Relaxed surfaces of CaHgTl3Ta3O14 (R-3m)

Miller indices refer to the conventional cell with roughly a = 7.4 Å, c = 18.2 Å. A slab's termination, or an adsorbate's site, needn't be the most stable one. Unless it was free, the lattice is the bulk crystal's, which may come from another functional.

A (11-20) slab (3 Ca, 3 Hg, 42 O, 9 Ta and 9 Tl atoms), relaxed in r2SCAN+rVV10 with the first 30 atoms held:
66
Lattice="7.3778 0 0 -0.1733 10.4934 0 0 0 26.2158" pbc="T T F"
Ta 1.801 2.623 11.242
Tl 5.49 2.623 11.242
O 3.471 3.762 11.153
O 3.733 6.731 11.153
Tl 1.714 7.87 11.242
Ta 5.403 7.87 11.242
O 0.131 1.485 11.331
O 7.073 9.009 11.331
O 0.797 4.214 11.722
O 6.407 6.28 11.722
Tl 0 0 13.108
Hg 3.689 0 13.108
O 5.348 1.194 13.108
O 2.199 2.266 13.108
O 5.711 3.983 13.108
Ta -0.087 5.247 13.108
Ca 3.602 5.247 13.108
O 1.494 6.51 13.108
O 5.005 8.228 13.108
O 1.857 9.3 13.108
O 0.797 4.214 14.494
O 6.407 6.28 14.494
O 0.131 1.485 14.885
O 7.073 9.009 14.885
Ta 1.801 2.623 14.974
Tl 5.49 2.623 14.974
Tl 1.714 7.87 14.974
Ta 5.403 7.87 14.974
O 3.471 3.762 15.063
O 3.733 6.731 15.063
O 3.318 3.633 7.382
Ta 1.849 2.636 7.586
O 2.426 0.96 7.784
Tl 6.012 2.672 7.766
O 4.691 9.908 7.999
O 4.91 6.905 8.339
O 1.292 3.036 9.25
O 5.739 7.534 9.314
Ca 6.665 10.06 9.316
Ta 3.468 10.359 9.272
O 5.291 1.401 9.44
O 5.653 4.207 9.397
Hg -0.07 5.385 9.361
Tl 3.665 5.364 9.4
O 1.669 6.345 9.448
O 1.939 9.241 9.471
O 2.863 1.22 10.548
O 4.463 9.519 10.704
O 4.463 9.519 15.512
O 2.863 1.22 15.668
O 1.939 9.241 16.745
O 5.291 1.401 16.776
O 5.653 4.207 16.818
Tl 3.665 5.364 16.816
O 1.669 6.345 16.768
Hg -0.07 5.385 16.855
O 5.739 7.534 16.902
Ca 6.665 10.06 16.899
Ta 3.468 10.359 16.943
O 1.292 3.036 16.965
O 4.91 6.905 17.877
O 4.691 9.908 18.217
O 2.426 0.96 18.432
Tl 6.012 2.672 18.45
Ta 1.849 2.636 18.63
O 3.318 3.633 18.834

A (11-23) slab (4 Ca, 4 Hg, 56 O, 12 Ta and 12 Tl atoms), relaxed in r2SCAN+rVV10 with the first 38 atoms held:
88
Lattice="7.3778 0 0 -3.6022 12.3642 0 0 0 28.3302" pbc="T T F"
Ta 0.087 5.606 11.821
Ca 3.776 5.606 11.821
Tl -1.714 11.788 11.821
Ta 1.974 11.788 11.821
O 0.97 7.299 12.169
O 1.745 1.72 12.324
O 3.644 8.006 12.336
O 1.577 9.946 12.289
O 0.304 12.351 12.815
O -1.494 6.142 12.965
O 0.97 4.789 13.345
Hg 0.087 2.226 13.405
Tl 3.776 2.226 13.405
Tl -1.714 8.409 13.405
Ta 1.974 8.409 13.405
O 2.978 12.028 13.465
O -1.935 10.675 13.845
O 3.644 4.466 13.995
O 5.806 2.733 14.486
O 2.372 6.871 14.52
O 0.304 8.811 14.474
O 2.978 9.518 14.641
Ta 1.974 5.029 14.988
Tl 5.663 5.029 14.988
Ca 0.173 11.211 14.988
Ta 3.862 11.211 14.988
O 0.97 0.54 15.336
O 3.644 1.247 15.503
O 1.577 3.188 15.457
O -1.857 7.326 15.491
O 0.304 5.593 15.982
O 2.282 11.747 16.132
O -2.632 10.395 16.512
Ta 1.974 1.65 16.572
Tl 5.663 1.65 16.572
O 2.978 5.269 16.632
Tl 0.173 7.832 16.572
Hg 3.862 7.832 16.572
O -2.117 7.286 7.528
O -1.036 11.939 7.66
O 0.451 5.997 7.929
O 2 12.189 7.949
Ca 0.396 0.09 8.542
Ta -1.359 6.122 8.614
Ta 3.962 0.109 8.715
O 5.372 4.337 8.76
Tl 2.222 6.376 8.823
O 4.167 2.008 8.991
O -0.03 2.34 9.306
O 2.088 8.59 9.273
O 4.047 6.564 9.756
O 2.151 0.551 9.982
Ta 5.653 2.842 10.006
Hg 0.276 9.019 10.177
Tl 2.01 2.731 10.339
Tl 3.909 8.942 10.321
O 0.731 11.412 10.292
O -0.78 6.665 10.365
O 1.62 4.981 10.7
O 3.611 11.211 10.78
O 5.805 1.241 11.216
O -1.516 9.443 11.209
O 3.949 3.287 11.327
O -0.936 4.034 11.345
O 5.453 3.803 17.038
O -0.044 9.998 16.95
O 2.162 0.072 17.745
O 0.324 2.143 17.655
O 4.972 6.224 17.831
O 2.074 8.26 17.794
O 3.164 2.669 17.86
Ca 0.08 4.424 18.115
Ta 3.851 4.432 18.157
Ta -1.635 10.478 18.226
Tl 1.819 10.672 18.168
O -1.736 8.556 18.719
O 5.479 0.629 18.861
O 3.964 10.877 19.049
O 2.216 4.906 19.096
O -0.115 10.766 19.38
Tl 0.183 0.749 19.495
Ta -1.96 6.792 19.536
O 5.026 4.783 19.703
Tl 2.007 6.985 19.677
Hg 3.593 0.878 19.808
O -0.075 6.507 19.768
O 3.897 7.303 20.558
O 1.773 1.263 20.678

A (11-20) slab (5 Ca, 5 Hg, 70 O, 15 Ta and 15 Tl atoms), relaxed in r2SCAN+rVV10 with the first 34 atoms held:
110
Lattice="7.3778 0 0 -0.1733 10.4934 0 0 0 33.6797" pbc="T T F"
O 0.797 4.214 14.494
O 6.407 6.28 14.494
O 0.131 1.485 14.885
O 7.073 9.009 14.885
Ta 1.801 2.623 14.974
Tl 5.49 2.623 14.974
Tl 1.714 7.87 14.974
Ta 5.403 7.87 14.974
O 3.471 3.762 15.063
O 3.733 6.731 15.063
O 2.805 1.033 15.454
O 4.399 9.46 15.454
Ca 0 0 16.84
Ta 3.689 0 16.84
O 5.269 1.263 16.84
O 1.403 2.981 16.84
O 5.632 4.053 16.84
Hg -0.087 5.247 16.84
Tl 3.602 5.247 16.84
O 1.572 6.44 16.84
O 5.801 7.512 16.84
O 1.935 9.23 16.84
O 2.805 1.033 18.225
O 4.399 9.46 18.225
O 3.471 3.762 18.617
O 3.733 6.731 18.617
Ta 1.801 2.623 18.706
Tl 5.49 2.623 18.706
Tl 1.714 7.87 18.706
Ta 5.403 7.87 18.706
O 0.131 1.485 18.795
O 7.073 9.009 18.795
O 0.797 4.214 19.186
O 6.407 6.28 19.186
O 3.001 4.129 7.532
Ta 1.879 2.752 7.638
O 2.887 1.278 7.774
Tl 6.159 2.677 7.826
O 5.025 10.237 8.071
O 5.563 4.433 9.176
O 4.862 7.471 9.25
Ta 3.895 0.056 9.327
O 1.201 2.876 9.297
Hg -0.062 5.472 9.327
O 6.271 7.825 9.323
O 2.15 9.475 9.45
Tl 3.63 5.428 9.545
O 1.713 6.418 9.486
O 5.542 1.601 9.643
Ca 6.934 10.214 9.572
O 3.134 1.403 10.577
O 4.699 9.681 10.75
O 3.335 3.963 11.198
Ta 5.398 7.873 11.194
Tl 1.782 8.002 11.185
Ta 1.804 2.555 11.323
O 0.406 1.233 11.381
Tl 5.363 2.733 11.392
O 3.653 6.924 11.447
O 7.184 8.896 11.461
O 0.606 4.071 11.683
O 6.305 6.22 11.663
O 5.384 1.183 13.149
O 2.299 2.285 13.109
O 5.631 3.99 13.143
Ta -0.067 5.276 13.079
O 1.43 6.474 13.097
O 5.135 8.309 13.097
Hg 3.572 10.464 13.126
Ca 3.571 5.294 13.162
O 1.926 9.283 13.185
Tl 7.203 10.421 13.155
O 5.384 1.183 20.531
O 5.631 3.99 20.537
Ca 3.571 5.294 20.518
O 1.926 9.283 20.494
Tl 7.203 10.421 20.525
O 2.299 2.285 20.571
Ta -0.067 5.276 20.601
O 1.43 6.474 20.583
O 5.135 8.309 20.583
Hg 3.572 10.464 20.553
O 0.606 4.071 21.996
O 6.305 6.22 22.017
O 3.653 6.924 22.233
O 7.184 8.896 22.219
O 0.406 1.233 22.299
Tl 5.363 2.733 22.288
Ta 1.804 2.555 22.356
O 3.335 3.963 22.482
Ta 5.398 7.873 22.486
Tl 1.782 8.002 22.495
O 4.699 9.681 22.93
O 3.134 1.403 23.103
O 5.542 1.601 24.036
Tl 3.63 5.428 24.134
Ca 6.934 10.214 24.108
O 1.713 6.418 24.194
O 2.15 9.475 24.23
Ta 3.895 0.056 24.353
O 1.201 2.876 24.383
Hg -0.062 5.472 24.352
O 4.862 7.471 24.43
O 6.271 7.825 24.357
O 5.563 4.433 24.503
O 5.025 10.237 25.609
O 2.887 1.278 25.906
Tl 6.159 2.677 25.854
Ta 1.879 2.752 26.041
O 3.001 4.129 26.148

A (11-20) slab (3 Ca, 3 Hg, 42 O, 9 Ta and 9 Tl atoms), relaxed in r2SCAN+rVV10 with the first 22 atoms held:
66
Lattice="7.3778 0 0 -0.1733 10.4934 0 0 0 24.8302" pbc="T T F"
O 2.805 1.033 11.242
O 4.399 9.46 11.242
O 3.471 3.762 11.634
O 3.733 6.731 11.634
Ta 1.801 2.623 11.722
Tl 5.49 2.623 11.722
Tl 1.714 7.87 11.722
Ta 5.403 7.87 11.722
O 0.131 1.485 11.811
O 7.073 9.009 11.811
O 0.797 4.214 12.203
O 6.407 6.28 12.203
Tl 0 0 13.588
Hg 3.689 0 13.588
O 5.348 1.194 13.588
O 2.199 2.266 13.588
O 5.711 3.983 13.588
Ta -0.087 5.247 13.588
Ca 3.602 5.247 13.588
O 1.494 6.51 13.588
O 5.005 8.228 13.588
O 1.857 9.3 13.588
O 1.454 3.446 6.651
O 6.249 6.206 7.438
O 3.65 7.285 7.616
O -0.13 8.785 7.893
Ta 5.52 7.728 8.017
Tl 1.757 7.954 8.015
Ta 1.802 2.516 8.085
O 2.77 0.842 8.245
O 7.344 1.71 8.235
O 3.676 3.579 8.216
Tl 5.567 2.768 8.258
O 4.805 9.641 8.587
O 1.743 6.399 9.734
Ca 6.953 10.396 9.75
O 1.533 3.296 9.825
Hg 0.011 5.318 9.786
O 5.685 7.365 9.835
Ta 3.539 10.478 9.776
Tl 3.599 5.15 9.901
O 1.977 9.232 9.921
O 5.165 1.343 10.002
O 5.692 4.226 10.016
O 0.654 4.12 15.016
O 6.383 6.283 14.95
O 0.237 1.317 15.307
O 3.61 6.891 15.272
Tl 5.573 2.674 15.356
Tl 1.666 7.793 15.443
Ta 1.86 2.717 15.534
O 3.286 4.037 15.479
Ta 5.43 7.833 15.553
O 7.146 8.861 15.723
O 3.572 1.557 16.002
O 4.341 9.434 15.956
O 5.606 4.034 17.093
Tl 3.768 5.475 17.063
Ta 3.956 0.174 17.224
O 1.319 2.515 17.28
Hg -0.017 5.119 17.305
O 1.697 6.258 17.271
O 5.267 7.07 17.287
Ca 0.292 0.429 17.481
O 2.2 10.092 17.94
O 5.475 0.56 18.159

A (01-15) slab (4 Ca, 4 Hg, 56 O, 12 Ta and 12 Tl atoms), relaxed in r2SCAN+rVV10 with the first 31 atoms held:
88
Lattice="7.4639 0 0 3.7319 12.3257 0 0 0 27.582" pbc="T T F"
O 6.078 8.774 11.767
O 8.849 8.774 11.767
O 3.732 3.472 12.534
O 7.464 3.371 12.563
O 3.732 7.701 12.625
Ca 3.732 1.026 12.779
Tl 7.464 1.026 12.779
Ta 5.598 7.189 12.779
Ta 9.33 7.189 12.779
O 7.464 6.677 12.933
O 7.464 10.906 13.025
O 3.732 11.007 12.995
O 2.346 5.604 13.791
O 5.118 5.604 13.791
O 1.777 0.513 14.178
O 5.687 0.513 14.178
Ta 3.732 4.364 14.349
Hg 7.464 4.364 14.349
Tl 5.598 10.527 14.349
Tl 9.33 10.527 14.349
O 5.687 8.216 14.52
O 9.241 8.216 14.52
O 2.346 3.125 14.908
O 5.118 3.125 14.908
O 7.464 10.047 15.704
O 3.732 10.148 15.674
O 7.464 2.052 15.765
Ta 1.866 1.539 15.92
Ta 5.598 1.539 15.92
Ca 3.732 7.702 15.92
Tl 7.464 7.702 15.92
O 7.465 4.061 6.877
Hg 3.734 2.963 8.029
O 1.718 2.053 8.121
O 5.748 2.052 8.119
O 5.476 11.28 8.121
O 9.455 11.279 8.123
Ta 7.465 2.943 8.204
O 5.543 7.189 8.287
O 9.391 7.187 8.294
Tl 5.541 9.237 8.309
Tl 9.391 9.236 8.314
O 3.733 0.816 9.135
Ta 1.898 0.338 9.443
Ta 5.568 0.337 9.445
O 7.465 0.709 9.432
Ca 7.465 6.55 9.549
O 7.465 9.147 9.474
Tl 3.736 6.548 9.553
O 3.736 8.889 9.612
O 7.464 4.103 9.712
O 3.73 4.315 9.729
O 6.059 11.336 10.729
O 8.869 11.335 10.73
O 1.918 6.067 11.063
O 5.546 6.07 11.053
O 1.868 1.56 11.171
O 5.598 1.56 11.171
Tl 1.901 3.817 11.231
Tl 5.563 3.821 11.235
Hg 3.733 9.984 11.286
Ta 7.463 10.013 11.26
O 3.726 1.086 16.102
O 7.475 5.489 16.066
O 3.823 5.249 16.177
O 9.73 12.131 16.749
O 5.157 12.184 16.777
O 5.618 7.359 17.244
Tl 5.509 4.83 17.536
Hg 7.462 11.238 17.533
O 5.57 2.465 17.643
O 1.79 2.588 17.613
Tl 1.771 4.947 17.648
O 9.374 7.134 17.591
Ta 3.69 11.282 17.706
O 5.199 9.978 18.294
O 9.901 9.924 18.487
O 7.252 4.605 18.728
Ta 5.6 8.296 18.845
Tl 3.654 2.162 18.877
Ca 7.415 2.32 18.901
O 3.635 4.249 18.882
O 7.46 0.121 19.072
O 3.706 0.172 19.207
O 7.43 8.233 19.275
Ta 9.469 8.311 19.348
O 3.977 7.64 19.472
O 9.442 8.447 21.075

A (11-20) slab (5 Ca, 5 Hg, 70 O, 15 Ta and 15 Tl atoms), relaxed in r2SCAN+rVV10 with the first 44 atoms held:
110
Lattice="7.3778 0 0 -0.1733 10.4934 0 0 0 32.2941" pbc="T T F"
Tl 0 0 13.588
Hg 3.689 0 13.588
O 5.348 1.194 13.588
O 2.199 2.266 13.588
O 5.711 3.983 13.588
Ta -0.087 5.247 13.588
Ca 3.602 5.247 13.588
O 1.494 6.51 13.588
O 5.005 8.228 13.588
O 1.857 9.3 13.588
O 0.797 4.214 14.974
O 6.407 6.28 14.974
O 0.131 1.485 15.366
O 7.073 9.009 15.366
Ta 1.801 2.623 15.454
Tl 5.49 2.623 15.454
O 3.471 3.762 15.543
O 3.733 6.731 15.543
Tl 1.714 7.87 15.454
Ta 5.403 7.87 15.454
O 2.805 1.033 15.935
O 4.399 9.46 15.935
Ca 0 0 17.32
Ta 3.689 0 17.32
O 5.269 1.263 17.32
O 1.403 2.981 17.32
O 5.632 4.053 17.32
Hg -0.087 5.247 17.32
Tl 3.602 5.247 17.32
O 1.572 6.44 17.32
O 5.801 7.512 17.32
O 1.935 9.23 17.32
O 2.805 1.033 18.706
O 4.399 9.46 18.706
O 3.471 3.762 19.098
O 3.733 6.731 19.098
Ta 1.801 2.623 19.186
Tl 5.49 2.623 19.186
Tl 1.714 7.87 19.186
Ta 5.403 7.87 19.186
O 0.131 1.485 19.275
O 7.073 9.009 19.275
O 0.797 4.214 19.667
O 6.407 6.28 19.667
O 1.598 3.47 6.69
O 3.699 7.38 7.335
O 6.19 5.982 7.574
Ta 5.497 7.568 8.033
Tl 1.829 7.882 7.98
O -0.124 8.56 7.984
O 2.938 0.876 8.143
Ta 1.947 2.549 8.122
O 0.103 1.735 8.281
O 3.796 3.59 8.33
Tl 5.71 2.815 8.353
O 4.929 9.56 8.605
O 1.862 6.392 9.723
Ca 7.054 10.349 9.691
Ta 3.643 10.471 9.67
O 1.609 3.382 9.847
O 5.3 7.147 9.844
O 2.052 9.25 9.815
Hg 0.085 5.357 9.873
O 5.262 1.296 10.046
Tl 3.697 5.124 10.026
O 5.789 4.194 10.157
O 2.791 1.116 10.996
O 4.337 9.422 11.238
O 7.059 8.872 11.617
Ta 1.845 2.598 11.702
Tl 1.78 7.924 11.697
Ta 5.339 7.86 11.743
O 0.195 1.428 11.797
Tl 5.549 2.611 11.82
O 3.516 3.725 11.786
O 3.661 6.712 11.796
O 0.767 4.173 12.22
O 6.385 6.283 12.206
O 5.618 4.014 20.935
Ca 3.598 5.292 20.94
O 5.316 1.186 21.003
Ta 7.272 5.234 21.028
O 1.437 6.432 21.027
Tl 7.203 10.47 20.99
O 2.142 2.128 21.064
O 5.304 8.35 21.104
O 1.829 9.238 21.08
Hg 3.487 10.46 21.056
O 0.491 3.967 22.427
O 6.378 6.243 22.422
O 3.661 6.929 22.638
O 0.184 1.209 22.748
Tl 5.637 2.65 22.733
O 3.142 4.087 22.844
Tl 1.706 7.738 22.93
Ta 1.847 2.681 22.958
Ta 5.506 7.838 23.06
O 3.61 1.597 23.449
O 7.227 8.76 23.372
O 4.406 9.44 23.424
Tl 3.779 5.443 24.441
O 5.574 3.997 24.466
Ta 3.99 0.197 24.668
O 1.298 2.431 24.693
Hg -0.029 5.063 24.71
O 1.704 6.185 24.688
O 5.241 7.02 24.764
Ca 0.302 0.332 24.926
O 2.249 10.082 25.379
O 5.493 0.551 25.635
